Relaxed crystal structures

AlF (F-43m), relaxed in r2SCAN:
{"group": "F-43m", "cell": {"a": 5.485}, "sites": [["Al", "4a", 0, 0, 0], ["F", "4c", 0.25, 0.25, 0.25]]}

AlBr (F-43m), relaxed in r2SCAN:
{"group": "F-43m", "cell": {"a": 7.06}, "sites": [["Al", "4a", 0, 0, 0], ["Br", "4c", 0.25, 0.25, 0.25]]}
